Relaxed point defects in Ca2In2O5 (Pnma)

Each is one defect in a periodic cell, named by the atoms that it adds and removes. Nearby atoms may have rearranged, and its site needn't be the most stable one. Unless it was free, the lattice is the bulk crystal's, which may come from another functional.

O in place of one In atom (Ca32In31O81, charge -4, atomic moments summing to 0.9 μB), relaxed in r2SCAN:
144
Lattice="11.6937 0 0 5.8468 0 -11.6139 0 15.0496 0" pbc="T T T"
Ca 15.325 1.391 -11.566
Ca 9.161 1.677 -11.611
Ca 15.011 5.804 -11.604
Ca 9.143 5.879 -11.516
In 17.132 11.231 -11.448
In 11.161 11.343 -11.37
O 11.424 5.402 -11.002
O 11.346 2.119 -10.946
O 5.543 5.54 -10.944
O 15.071 11.26 -10.927
O 9.144 11.352 -10.907
O 16.799 2.753 -10.479
O 9.922 7.958 -10.488
O 9.885 14.648 -10.529
O 15.779 8.031 -10.44
O 15.77 14.411 -10.269
O 12.818 14.549 -9.852
O 7.018 7.955 -9.841
O 12.844 8.006 -9.836
Ca 6.084 0.939 -9.525
O 8.311 1.936 -9.456
O 6.177 11.148 -9.471
O 12.134 11.281 -9.454
O 7.31 13.755 -9.458
O 14.257 1.978 -9.411
O 8.454 5.391 -9.379
O 14.344 5.383 -9.44
In 14.173 11.169 -8.98
In 8.234 11.602 -8.993
Ca 12.073 1.683 -8.82
In 15.303 3.627 -8.844
Ca 12.072 5.829 -8.824
Ca 6.214 5.88 -8.777
In 14.62 7.498 -8.709
In 8.75 7.555 -8.7
Ca 11.236 9.245 -8.667
In 14.56 14.984 -8.659
In 9.082 3.629 -8.556
Ca 5.52 9.153 -8.556
Ca 5.301 13.141 -8.595
In 8.87 14.924 -8.624
Ca 11.502 13.339 -8.484
O 8.941 9.736 -8.163
O 11.159 3.747 -8.09
O 14.937 9.588 -7.967
O 14.753 12.831 -7.955
O 5.369 4.001 -7.867
O 9.403 12.829 -7.824
O 4.735 0.349 -7.668
O 10.591 0.507 -7.558
O 10.531 7.129 -7.631
O 4.686 7.08 -7.526
O 13.437 6.991 -6.981
O 7.707 0.344 -6.881
O 13.441 0.399 -6.905
O 7.613 7.09 -6.919
O 14.162 3.731 -6.73
O 8.367 3.769 -6.574
O 11.948 9.653 -6.523
O 6.162 9.622 -6.367
O 6.126 12.867 -6.447
O 12.056 12.979 -6.333
In 12.153 3.787 -6.191
In 6.331 3.726 -6.076
Ca 3.34 5.743 -5.872
In 11.695 7.538 -5.866
Ca 8.429 9.235 -5.95
In 5.865 15.036 -5.902
Ca 3.287 1.722 -5.85
Ca 9.159 1.691 -5.768
Ca 14.254 13.329 -5.764
Ca 8.385 13.359 -5.842
In 11.678 0.014 -5.713
Ca 9.112 5.815 -5.663
In 5.846 7.511 -5.746
Ca 14.204 9.305 -5.743
In 11.211 11.323 -5.538
In 5.388 11.263 -5.42
O 5.485 2.071 -5.284
O 11.418 2.181 -5.165
O 11.378 5.428 -5.245
O 5.596 5.396 -5.09
O 9.175 11.279 -5.039
O 3.377 11.318 -4.884
O 9.928 7.96 -4.693
O 4.102 14.651 -4.709
O 9.841 14.703 -4.723
O 4.103 8.055 -4.633
O 12.855 7.972 -4.087
O 6.951 14.541 -4.056
O 7.01 7.921 -3.98
O 12.81 14.697 -3.948
O 8.134 2.223 -3.792
O 2.789 2.219 -3.66
O 12.167 11.057 -3.743
O 2.604 5.462 -3.648
O 6.38 11.302 -3.521
O 8.601 5.314 -3.45
Ca 6.035 1.713 -3.132
Ca 12.021 5.897 -3.056
In 8.458 11.419 -3.057
In 2.983 0.067 -2.955
In 8.667 0.128 -2.989
Ca 12.24 1.905 -3.013
Ca 6.305 5.805 -2.946
In 8.791 7.495 -2.912
In 2.921 7.551 -2.904
Ca 5.469 9.22 -2.788
Ca 11.328 9.172 -2.836
In 2.241 11.422 -2.772
Ca 5.469 13.368 -2.791
In 9.308 3.447 -2.623
In 3.366 3.881 -2.632
O 10.225 1.301 -2.158
O 5.406 3.769 -2.158
O 3.197 9.666 -2.175
O 9.087 9.658 -2.233
O 3.284 13.073 -2.203
O 9.229 13.112 -2.157
O 11.367 3.903 -2.142
Ca 11.45 14.088 -2.113
O 4.726 0.498 -1.761
O 4.698 7.045 -1.778
O 10.523 7.095 -1.771
O 1.779 0.65 -1.345
O 1.763 7.018 -1.173
O 7.656 0.4 -1.083
O 7.619 7.091 -1.124
O 0.743 12.292 -1.137
O 8.397 3.696 -0.707
O 2.472 3.792 -0.684
O 11.998 9.509 -0.669
O 6.198 12.929 -0.666
O 6.119 9.647 -0.611
In 6.38 3.705 -0.243
In 0.411 3.818 -0.164
Ca 8.401 9.172 -0.096
Ca 2.207 13.665 -0.052
In 5.847 -0.001 0.001
In 0.001 7.524 0.001
In 5.847 7.525 0.001
Ca 2.531 9.245 -0.01
Ca 8.384 13.376 0.001
O 11.699 15.044 -0.015

Ca in place of one O atom (Ca33In32O79, charge +2), loosely relaxed in r2SCAN:
144
Lattice="11.6937 0 0 5.8468 0 -11.6139 0 15.0496 0" pbc="T T T"
Ca 9.01 1.497 -11.61
In 17.517 7.551 -11.601
Ca 14.179 13.326 -11.557
In 11.625 14.992 -11.579
In 17.519 15.007 -11.587
Ca 15.029 1.684 -11.542
Ca 15.009 5.909 -11.467
In 11.24 11.248 -11.368
In 17.055 11.292 -11.328
O 5.611 2.094 -10.981
O 11.187 2.344 -10.878
O 11.204 5.29 -10.852
O 5.583 5.445 -10.933
O 9.188 11.299 -10.907
O 15.017 11.267 -10.857
O 9.942 8.049 -10.526
O 15.78 7.998 -10.463
O 9.863 14.566 -10.528
O 15.771 14.563 -10.44
In 9.827 3.87 -9.885
O 7.079 8.015 -9.917
O 12.853 7.947 -9.849
O 6.99 14.619 -9.83
O 12.809 14.62 -9.81
O 8.545 5.42 -9.452
O 14.34 2.103 -9.395
O 8.59 2.207 -9.389
O 14.264 5.421 -9.355
O 6.254 11.297 -9.39
O 12.135 11.294 -9.431
In 8.306 11.265 -8.968
In 14.177 11.262 -8.904
Ca 12.171 1.648 -8.83
Ca 6.225 1.742 -8.785
In 8.742 14.935 -8.754
In 14.621 0.022 -8.687
Ca 6.299 5.762 -8.742
Ca 12.093 5.906 -8.701
In 8.8 7.524 -8.748
In 14.641 7.517 -8.698
Ca 5.526 9.146 -8.618
Ca 11.336 9.212 -8.625
Ca 11.346 13.339 -8.598
Ca 5.449 13.383 -8.617
In 15.073 3.778 -8.466
O 11.181 3.718 -8.073
O 9.097 9.636 -8.058
O 5.379 3.749 -7.974
O 14.965 9.611 -8.047
O 9.075 12.922 -8.034
O 14.877 12.972 -8.034
O 10.522 0.469 -7.675
O 4.696 0.469 -7.577
O 4.717 7.058 -7.607
O 10.538 7.129 -7.569
Ca 9.413 2.475 -7.349
O 7.693 0.62 -6.976
O 7.615 7.085 -6.993
O 13.406 0.541 -6.929
O 13.46 7.065 -6.946
O 14.12 3.747 -6.531
O 6.171 9.638 -6.454
O 12.04 9.669 -6.483
O 6.191 13.007 -6.435
O 11.938 12.992 -6.425
In 12.102 3.747 -6.078
In 6.558 3.783 -6.034
Ca 8.41 9.187 -5.9
Ca 14.287 9.188 -5.907
Ca 8.432 13.302 -5.863
Ca 14.206 13.441 -5.876
In 5.835 0.045 -5.83
In 11.59 0.044 -5.827
In 5.847 7.486 -5.825
In 11.708 7.569 -5.815
Ca 3.333 1.745 -5.703
Ca 3.291 5.806 -5.709
Ca 9.145 5.949 -5.736
In 5.407 11.306 -5.582
In 11.253 11.283 -5.536
O 10.974 2.172 -5.295
O 5.5 5.399 -5.183
O 11.372 5.423 -5.199
O 3.348 11.321 -5.155
O 5.585 2.102 -5.123
O 9.2 11.272 -5.058
Ca 8.659 1.344 -5.036
O 4.121 8.004 -4.661
O 9.947 7.963 -4.658
O 4.106 14.615 -4.65
O 9.907 14.554 -4.546
O 7.029 7.977 -4.061
O 12.869 8.024 -4.079
O 12.804 14.696 -4.093
O 7.099 14.741 -4.05
O 8.461 5.424 -3.579
O 6.274 11.333 -3.625
O 12.119 11.297 -3.602
O 2.56 2.163 -3.518
O 2.606 5.432 -3.509
In 2.489 11.273 -3.217
O 8.42 2.097 -3.053
Ca 6.168 5.873 -3.055
In 8.315 11.247 -3.118
Ca 11.957 1.657 -3.022
Ca 12.037 5.905 -3.021
In 2.886 0.028 -2.949
Ca 6.122 1.701 -2.941
In 8.748 7.51 -2.883
In 2.926 7.568 -2.95
Ca 5.497 9.205 -2.85
Ca 5.458 13.403 -2.851
Ca 11.335 9.189 -2.797
Ca 11.355 13.384 -2.803
In 3.369 3.795 -2.574
In 8.722 14.913 -2.637
In 9.256 3.879 -2.548
O 3.259 9.658 -2.259
O 3.207 12.967 -2.335
O 5.441 3.797 -2.184
O 11.334 3.78 -2.181
O 9.076 9.592 -2.226
O 9.069 12.87 -2.124
O 10.519 0.425 -1.709
O 4.619 0.484 -1.711
O 10.474 7.027 -1.731
O 4.637 7.055 -1.735
O 1.65 7.173 -1.258
O 1.674 0.383 -1.217
O 7.537 6.96 -1.129
O 7.551 0.404 -0.962
O 6.191 9.627 -0.685
O 6.092 12.933 -0.665
O 8.416 3.825 -0.587
O 11.961 9.653 -0.645
O 12 12.925 -0.631
O 2.628 3.795 -0.529
In 6.381 3.826 -0.308
In 0.492 3.793 -0.222
Ca 2.544 13.301 -0.182
Ca 8.411 9.2 -0.062
Ca 2.511 9.273 -0.11
Ca 3.162 6.121 -0.038
In 5.841 7.546 -0.001

Ca in place of one O atom (Ca33In32O79, charge +4), loosely relaxed in r2SCAN:
144
Lattice="11.6937 0 0 5.8468 0 -11.6139 0 15.0496 0" pbc="T T T"
Ca 9.169 1.616 -11.557
Ca 15.013 1.68 -11.575
Ca 9.163 5.775 -11.604
In 11.697 7.432 -11.613
O 6.398 9.506 -11.6
In 11.768 14.954 -11.569
Ca 14.912 5.848 -11.471
In 11.189 11.319 -11.401
In 17.063 11.264 -11.244
O 5.539 2.138 -10.966
O 5.607 5.478 -10.977
O 9.119 11.32 -11.018
O 14.975 11.327 -10.974
O 11.447 1.996 -10.942
O 11.422 5.346 -10.943
O 9.839 7.834 -10.571
O 15.923 8.005 -10.501
O 10.022 14.53 -10.435
O 15.872 14.617 -10.44
O 13.008 7.792 -9.966
O 7.123 14.646 -9.948
O 13.049 14.076 -9.848
O 14.228 2.034 -9.428
O 8.491 2.126 -9.397
O 8.381 5.439 -9.415
O 11.838 11.266 -9.4
O 14.511 5.418 -9.272
O 6.095 11.322 -9.223
In 13.828 11.759 -9.248
In 8.283 11.348 -9.099
Ca 6.241 1.706 -8.826
Ca 12.247 5.783 -8.809
Ca 6.161 8.968 -8.783
In 8.791 0.04 -8.733
Ca 12.018 1.691 -8.748
Ca 6.14 5.645 -8.737
In 9.021 7.38 -8.723
In 14.757 7.618 -8.733
In 14.634 15.037 -8.726
Ca 11.201 13.378 -8.6
Ca 5.635 13.616 -8.645
In 15.034 3.629 -8.458
In 9.22 3.787 -8.494
Ca 11.924 9.147 -8.504
O 8.418 9.431 -8.411
O 14.378 9.837 -8.212
O 8.989 12.92 -8.062
O 15.06 12.913 -8.056
O 5.381 3.679 -7.964
O 11.263 3.769 -8.038
O 4.882 7.312 -7.751
O 10.738 7.129 -7.673
O 10.513 0.436 -7.574
O 4.684 0.493 -7.574
Ca 4.431 11.053 -7.572
O 7.612 7.101 -7.123
O 7.557 0.411 -6.999
O 13.439 0.447 -7
O 13.519 7.176 -6.997
O 8.33 3.76 -6.56
O 14.143 3.733 -6.536
O 6.052 9.735 -6.484
O 12.054 12.919 -6.511
O 6.062 12.85 -6.449
O 11.874 9.594 -6.296
In 12.095 3.713 -6.078
In 6.294 3.691 -6.032
Ca 8.434 9.175 -6.002
In 5.84 7.565 -5.851
Ca 8.385 13.384 -5.899
Ca 14.283 13.426 -5.892
In 11.681 7.451 -5.809
Ca 14.155 9.147 -5.811
In 5.836 15.046 -5.795
In 11.706 15.023 -5.819
Ca 9.117 1.641 -5.748
Ca 3.272 1.657 -5.721
Ca 3.259 5.812 -5.734
Ca 9.04 5.823 -5.682
In 11.225 11.359 -5.525
O 5.57 5.447 -5.284
O 11.359 2.065 -5.172
O 11.328 5.389 -5.213
O 3.526 11.258 -5.239
In 5.696 11.311 -5.16
O 5.519 2.079 -5.102
O 9.144 11.243 -5.127
O 4.064 7.879 -4.754
O 9.898 7.935 -4.726
O 4.112 14.596 -4.667
O 9.955 14.565 -4.717
O 7.05 8.047 -4.155
O 12.88 7.879 -4.083
O 7.048 14.529 -4.085
O 12.909 14.544 -4.098
O 2.588 2.074 -3.581
O 8.458 2.083 -3.573
O 2.636 5.367 -3.57
O 8.414 5.394 -3.562
O 12.173 11.255 -3.611
O 6.376 11.247 -3.279
In 2.562 11.315 -3.284
Ca 6.177 5.795 -3.053
Ca 12.07 5.763 -3.073
In 8.477 11.247 -3.098
Ca 6.224 1.628 -2.956
Ca 12.046 1.648 -3.013
In 2.952 7.458 -2.958
Ca 11.346 9.126 -2.989
In 8.809 15.033 -2.961
In 2.95 -0.001 -2.931
In 8.754 7.508 -2.938
Ca 11.44 13.375 -2.768
In 3.377 3.694 -2.662
Ca 5.558 9.097 -2.725
Ca 5.538 13.437 -2.733
In 9.197 3.743 -2.65
O 3.268 9.6 -2.444
O 3.282 12.925 -2.303
O 9.207 12.952 -2.328
O 5.428 3.73 -2.198
O 11.258 3.744 -2.214
O 9.198 9.579 -2.194
O 10.578 7.066 -1.916
O 10.525 0.435 -1.76
O 4.686 7.035 -1.787
O 4.682 0.41 -1.715
O 1.751 0.42 -1.196
O 7.62 0.421 -1.154
O 7.601 7.088 -1.196
O 1.792 7.099 -1.133
O 2.508 3.71 -0.726
O 8.356 3.767 -0.695
O 6.254 12.903 -0.66
O 0.31 12.881 -0.583
O 6.061 9.561 -0.544
In 6.299 3.674 -0.256
In 0.457 3.768 -0.286
Ca 2.79 9.21 -0.275
In 11.647 7.461 -0.195
Ca 2.587 13.421 -0.156
Ca 8.568 13.447 -0.219
In 0.026 0.026 -0.024
Ca 8.384 9.186 -0.049

Ca in place of one O atom (Ca33In32O79, charge +3, atomic moments summing to 0.5 μB), loosely relaxed in r2SCAN:
144
Lattice="11.6937 0 0 5.8468 0 -11.6139 0 15.0496 0" pbc="T T T"
Ca 9.01 1.495 -11.607
In 11.683 7.549 -11.612
Ca 14.18 13.324 -11.553
In 11.623 14.986 -11.578
In 17.519 15.003 -11.594
Ca 15.028 1.684 -11.542
Ca 15 5.904 -11.466
In 11.244 11.247 -11.368
In 17.056 11.292 -11.336
O 5.607 2.094 -10.995
O 11.189 2.346 -10.883
O 11.2 5.291 -10.852
O 5.572 5.438 -10.948
O 9.194 11.298 -10.902
O 15.021 11.267 -10.856
O 9.937 8.045 -10.514
O 15.781 7.992 -10.464
O 9.863 14.566 -10.521
O 15.775 14.565 -10.44
In 9.831 3.867 -9.891
O 12.854 7.941 -9.854
O 7.067 7.981 -9.908
O 6.984 14.632 -9.82
O 12.816 14.623 -9.815
O 14.361 2.104 -9.383
O 8.594 2.212 -9.379
O 8.544 5.405 -9.419
O 6.261 11.296 -9.398
O 12.136 11.294 -9.43
O 14.275 5.422 -9.341
In 8.311 11.27 -8.965
In 14.177 11.266 -8.905
Ca 12.179 1.646 -8.844
Ca 6.224 1.718 -8.824
Ca 6.288 5.81 -8.787
In 8.739 14.939 -8.751
In 14.63 0.017 -8.685
Ca 12.089 5.911 -8.704
In 8.797 7.52 -8.738
In 14.643 7.526 -8.699
Ca 5.523 9.161 -8.632
Ca 11.332 9.214 -8.628
Ca 11.345 13.338 -8.604
Ca 5.449 13.371 -8.629
In 15.063 3.78 -8.451
O 11.192 3.715 -8.068
O 9.085 9.63 -8.055
O 5.409 3.758 -7.977
O 14.971 9.616 -8.048
O 9.068 12.931 -8.024
O 14.885 12.973 -8.03
O 10.519 0.474 -7.674
O 4.697 0.49 -7.566
O 4.71 7.054 -7.595
O 10.532 7.129 -7.558
Ca 9.443 2.456 -7.352
O 7.681 0.711 -6.981
O 7.602 7.035 -6.984
O 13.453 7.08 -6.959
O 13.399 0.541 -6.938
O 14.159 3.749 -6.505
O 6.183 9.646 -6.466
O 12.042 9.673 -6.487
O 6.206 13.008 -6.448
O 11.944 12.991 -6.431
In 12.125 3.741 -6.081
In 6.28 3.796 -6.025
Ca 8.417 9.194 -5.896
Ca 14.289 9.208 -5.909
Ca 14.211 13.429 -5.871
In 5.846 0.028 -5.842
In 11.598 0.035 -5.83
In 5.844 7.522 -5.831
In 11.719 7.583 -5.818
Ca 8.441 13.263 -5.848
Ca 3.293 1.699 -5.688
Ca 3.238 5.859 -5.69
Ca 9.189 5.986 -5.738
In 5.415 11.311 -5.586
In 11.265 11.286 -5.533
O 10.968 2.176 -5.312
O 5.46 5.434 -5.152
O 11.401 5.423 -5.21
O 3.36 11.324 -5.15
O 5.586 2.099 -5.104
Ca 8.699 1.29 -5.035
O 9.213 11.255 -5.046
O 4.116 8.008 -4.662
O 9.947 7.951 -4.662
O 4.114 14.632 -4.656
O 9.92 14.527 -4.546
O 7.024 7.976 -4.062
O 12.875 8.023 -4.082
O 7.109 14.742 -4.065
O 12.816 14.702 -4.1
O 8.444 5.392 -3.631
O 6.285 11.335 -3.633
O 12.129 11.294 -3.6
O 2.563 2.164 -3.511
O 2.611 5.437 -3.496
In 2.496 11.272 -3.212
O 8.43 2.103 -3.087
In 8.32 11.24 -3.105
Ca 11.961 1.657 -3.017
Ca 6.168 5.892 -3.02
Ca 12.043 5.901 -3.023
In 2.891 0.027 -2.942
Ca 6.148 1.686 -2.904
In 8.744 7.499 -2.889
In 2.925 7.576 -2.937
Ca 5.497 9.215 -2.845
Ca 11.336 9.188 -2.799
Ca 5.463 13.398 -2.848
Ca 11.367 13.381 -2.804
In 3.368 3.796 -2.564
In 8.725 14.903 -2.632
In 9.259 3.882 -2.549
O 3.214 12.969 -2.339
O 5.446 3.796 -2.197
O 11.335 3.78 -2.193
O 9.075 9.576 -2.226
O 3.262 9.659 -2.25
O 9.075 12.865 -2.119
O 10.515 0.424 -1.713
O 4.62 0.479 -1.707
O 10.461 7.007 -1.741
O 4.629 7.06 -1.724
O 1.643 7.172 -1.257
O 1.673 0.384 -1.217
O 7.523 6.936 -1.145
O 7.537 0.422 -0.981
O 6.196 9.625 -0.684
O 6.097 12.932 -0.665
O 8.412 3.82 -0.595
O 11.957 9.646 -0.645
O 12.008 12.925 -0.631
O 2.63 3.797 -0.52
In 6.377 3.832 -0.314
In 0.491 3.792 -0.236
Ca 2.553 13.296 -0.185
Ca 8.413 9.203 -0.06
Ca 2.509 9.274 -0.102
Ca 3.151 6.125 -0.024
In 11.661 7.548 -0.001

Ca in place of one In atom (Ca33In31O80, charge -1), loosely relaxed in r2SCAN:
144
Lattice="11.6937 0 0 5.8468 0 -11.6139 0 15.0496 0" pbc="T T T"
In 5.853 0.001 -11.599
In 5.853 7.523 -11.599
In 11.698 7.535 -11.609
In 11.7 15.04 -11.609
Ca 9.133 1.664 -11.519
Ca 14.986 1.663 -11.515
Ca 9.133 5.861 -11.519
Ca 14.985 5.862 -11.516
In 11.238 11.287 -11.35
In 17.089 11.287 -11.339
O 5.547 2.103 -10.959
O 11.389 2.1 -10.969
O 5.546 5.422 -10.959
O 11.389 5.424 -10.97
O 9.185 11.287 -10.886
O 15.029 11.287 -10.914
O 9.952 7.986 -10.453
O 15.791 7.984 -10.471
O 9.953 14.588 -10.454
O 15.791 14.59 -10.47
O 7.034 7.995 -9.854
O 7.034 14.579 -9.854
O 12.871 7.995 -9.849
O 12.871 14.58 -9.849
O 8.47 2.112 -9.366
O 14.303 2.099 -9.364
O 8.47 5.413 -9.366
O 14.302 5.425 -9.365
O 6.266 11.287 -9.396
O 12.107 11.287 -9.404
In 14.168 11.287 -8.969
In 8.32 11.288 -8.937
Ca 6.204 1.699 -8.766
Ca 12.069 1.655 -8.811
Ca 6.204 5.826 -8.766
Ca 12.067 5.871 -8.812
In 8.768 0.015 -8.697
In 8.767 7.51 -8.697
In 14.624 7.528 -8.707
In 14.625 15.047 -8.707
Ca 5.498 9.176 -8.599
Ca 11.327 9.187 -8.615
Ca 5.498 13.399 -8.6
Ca 11.327 13.388 -8.614
In 9.28 3.763 -8.457
In 15.072 3.763 -8.456
O 11.366 3.763 -8.065
O 14.934 9.638 -8.061
O 14.934 12.936 -8.061
O 5.399 3.762 -8.048
O 9.08 9.625 -8.043
O 9.081 12.95 -8.043
O 4.683 0.425 -7.569
O 10.533 0.459 -7.561
O 4.683 7.099 -7.57
O 10.533 7.067 -7.561
O 13.456 0.438 -6.944
O 7.6 0.46 -6.936
O 7.599 7.065 -6.936
O 13.455 7.087 -6.944
O 8.606 3.762 -6.506
O 14.193 3.762 -6.502
O 12.004 9.637 -6.457
O 12.004 12.938 -6.457
O 6.162 9.633 -6.447
O 6.163 12.941 -6.448
In 12.132 3.763 -6.083
Ca 6.37 3.762 -5.977
Ca 8.4 9.175 -5.877
Ca 14.258 9.198 -5.903
Ca 8.401 13.399 -5.877
Ca 14.257 13.377 -5.903
In 5.834 0.003 -5.772
In 5.833 7.521 -5.772
In 11.703 7.53 -5.799
In 11.703 15.045 -5.799
Ca 3.286 1.679 -5.699
Ca 9.158 1.675 -5.72
Ca 3.285 5.846 -5.699
Ca 9.157 5.85 -5.72
In 5.395 11.288 -5.545
In 11.239 11.287 -5.545
O 11.411 2.099 -5.15
O 11.411 5.426 -5.151
O 5.458 1.994 -5.071
O 5.457 5.53 -5.071
O 3.335 11.287 -5.1
O 9.183 11.287 -5.102
O 9.963 7.996 -4.645
O 4.098 8.092 -4.621
O 4.099 14.481 -4.621
O 9.964 14.578 -4.645
O 7.042 8.029 -4.032
O 12.869 7.989 -4.037
O 7.043 14.545 -4.032
O 12.869 14.586 -4.037
O 8.455 2.104 -3.553
O 8.455 5.421 -3.553
O 6.262 11.287 -3.595
O 12.109 11.287 -3.598
O 2.61 2.094 -3.53
O 2.61 5.43 -3.53
In 2.476 11.287 -3.153
In 8.321 11.287 -3.154
Ca 6.199 1.65 -2.984
Ca 12.062 1.663 -2.987
Ca 6.198 5.874 -2.985
Ca 12.061 5.862 -2.987
In 2.926 7.544 -2.895
In 8.775 7.527 -2.898
In 2.927 15.029 -2.895
In 8.776 15.047 -2.898
Ca 5.479 9.202 -2.813
Ca 11.34 9.19 -2.802
Ca 5.479 13.373 -2.812
Ca 11.34 13.384 -2.802
In 3.385 3.762 -2.655
In 9.215 3.763 -2.648
O 5.438 3.762 -2.193
O 11.273 3.762 -2.196
O 3.229 9.647 -2.213
O 9.097 9.639 -2.242
O 3.229 12.927 -2.213
O 9.097 12.935 -2.243
O 10.525 7.066 -1.75
O 4.672 0.444 -1.743
O 10.526 0.459 -1.75
O 4.672 7.08 -1.743
O 1.754 0.449 -1.135
O 7.613 0.441 -1.127
O 1.754 7.075 -1.135
O 7.612 7.084 -1.127
O 2.514 3.762 -0.702
O 8.362 3.762 -0.694
O 6.163 9.638 -0.645
O 12.002 9.634 -0.638
O 6.163 12.936 -0.645
O 12.002 12.941 -0.638
In 0.457 3.763 -0.251
In 6.304 3.762 -0.25
Ca 2.558 9.191 -0.062
Ca 8.416 9.189 -0.09
Ca 2.558 13.383 -0.063
Ca 8.416 13.385 -0.091

In in place of one O atom (Ca32In33O79, charge +1), loosely relaxed in r2SCAN:
144
Lattice="11.6937 0 0 5.8468 0 -11.6139 0 15.0496 0" pbc="T T T"
Ca 8.999 1.582 -11.554
Ca 8.998 5.942 -11.553
In 11.658 7.536 -11.595
In 17.529 7.557 -11.612
In 11.657 15.035 -11.595
In 17.528 15.015 -11.612
Ca 15.023 1.658 -11.53
Ca 15.024 5.864 -11.53
In 11.246 11.286 -11.367
In 17.057 11.286 -11.333
O 5.577 2.081 -11.012
O 5.579 5.44 -11.012
O 9.202 11.287 -10.881
O 14.999 11.285 -10.917
O 11.21 2.29 -10.816
O 11.212 5.234 -10.815
O 9.908 7.921 -10.458
O 15.794 8.015 -10.48
O 15.792 14.557 -10.48
O 9.907 14.652 -10.458
O 12.845 8.023 -9.855
O 12.842 14.549 -9.855
O 7.027 7.923 -9.848
O 7.026 14.644 -9.849
In 10.223 3.763 -9.525
O 14.331 2.01 -9.4
O 14.334 5.513 -9.399
O 6.262 11.286 -9.403
O 12.103 11.286 -9.417
O 8.46 2.263 -9.311
O 8.463 5.26 -9.306
In 14.158 11.285 -8.961
In 8.311 11.287 -8.944
Ca 6.087 1.722 -8.813
Ca 6.088 5.797 -8.815
In 8.747 0.066 -8.683
Ca 12.165 1.489 -8.722
Ca 12.169 6.035 -8.721
In 8.749 7.457 -8.682
In 14.657 7.58 -8.716
In 14.654 14.993 -8.716
Ca 5.537 9.185 -8.59
Ca 11.285 9.225 -8.605
Ca 11.283 13.347 -8.605
Ca 5.533 13.386 -8.593
In 14.738 3.761 -8.423
O 12.025 3.762 -8.278
O 5.119 3.76 -8.076
O 9.037 9.608 -8.06
O 14.965 9.653 -8.057
O 14.961 12.919 -8.057
O 9.036 12.966 -8.058
O 4.693 0.403 -7.566
In 8.434 3.756 -7.586
O 4.698 7.118 -7.567
O 10.522 0.399 -7.54
O 10.525 7.124 -7.541
O 13.456 0.412 -6.965
O 13.46 7.112 -6.965
O 7.601 0.509 -6.925
O 7.608 7.027 -6.918
O 12.023 9.654 -6.464
O 12.021 12.919 -6.463
O 14.181 3.761 -6.373
O 6.17 9.62 -6.423
O 6.171 12.954 -6.425
In 12.059 3.761 -6.161
In 6.099 3.762 -6.129
Ca 8.404 9.203 -5.885
Ca 14.291 9.205 -5.9
Ca 8.404 13.366 -5.882
Ca 14.29 13.368 -5.9
In 5.832 0.033 -5.791
In 5.833 7.49 -5.789
In 11.719 7.574 -5.793
In 11.717 14.998 -5.793
Ca 3.208 1.67 -5.665
Ca 3.209 5.852 -5.665
Ca 9.188 1.522 -5.62
Ca 9.189 5.997 -5.623
In 5.407 11.287 -5.542
In 11.265 11.285 -5.514
O 11.414 2.078 -5.181
O 11.415 5.444 -5.182
O 5.404 2.104 -5.116
O 5.405 5.419 -5.115
O 3.353 11.287 -5.084
O 9.202 11.286 -5.086
O 4.112 8.025 -4.62
O 9.949 8 -4.635
O 4.112 14.548 -4.62
O 9.949 14.571 -4.635
O 12.879 14.567 -4.05
O 7.022 7.956 -4.029
O 12.879 8.004 -4.049
O 7.024 14.616 -4.033
O 6.277 11.287 -3.593
O 12.119 11.286 -3.573
O 2.603 2.087 -3.48
O 8.464 2.103 -3.535
O 2.603 5.436 -3.48
O 8.464 5.418 -3.537
In 2.487 11.286 -3.139
In 8.331 11.284 -3.142
Ca 6.184 1.667 -3.015
Ca 12.045 1.653 -3
Ca 6.185 5.856 -3.013
Ca 12.045 5.869 -3
In 2.929 7.549 -2.891
In 8.749 7.531 -2.862
In 2.929 15.023 -2.892
In 8.748 15.039 -2.861
Ca 5.485 9.2 -2.828
Ca 11.34 9.189 -2.786
Ca 5.486 13.374 -2.828
Ca 11.339 13.383 -2.787
In 3.382 3.762 -2.628
In 9.231 3.761 -2.645
O 5.455 3.761 -2.195
O 11.285 3.761 -2.207
O 3.252 9.64 -2.214
O 9.068 9.623 -2.224
O 3.252 12.933 -2.214
O 9.067 12.947 -2.225
O 10.498 0.45 -1.75
O 4.646 0.517 -1.696
O 4.645 7.005 -1.695
O 10.498 7.072 -1.75
O 1.707 0.387 -1.176
O 1.707 7.136 -1.175
O 7.546 0.519 -1.101
O 7.546 7 -1.101
O 2.543 3.762 -0.658
O 8.384 3.761 -0.679
O 6.135 9.617 -0.654
O 6.134 12.954 -0.654
O 12.005 9.649 -0.629
O 12.004 12.922 -0.63
In 0.466 3.76 -0.264
In 6.356 3.762 -0.312
Ca 2.552 9.218 -0.062
Ca 8.382 9.196 -0.068
Ca 2.55 13.354 -0.063
Ca 8.381 13.374 -0.069
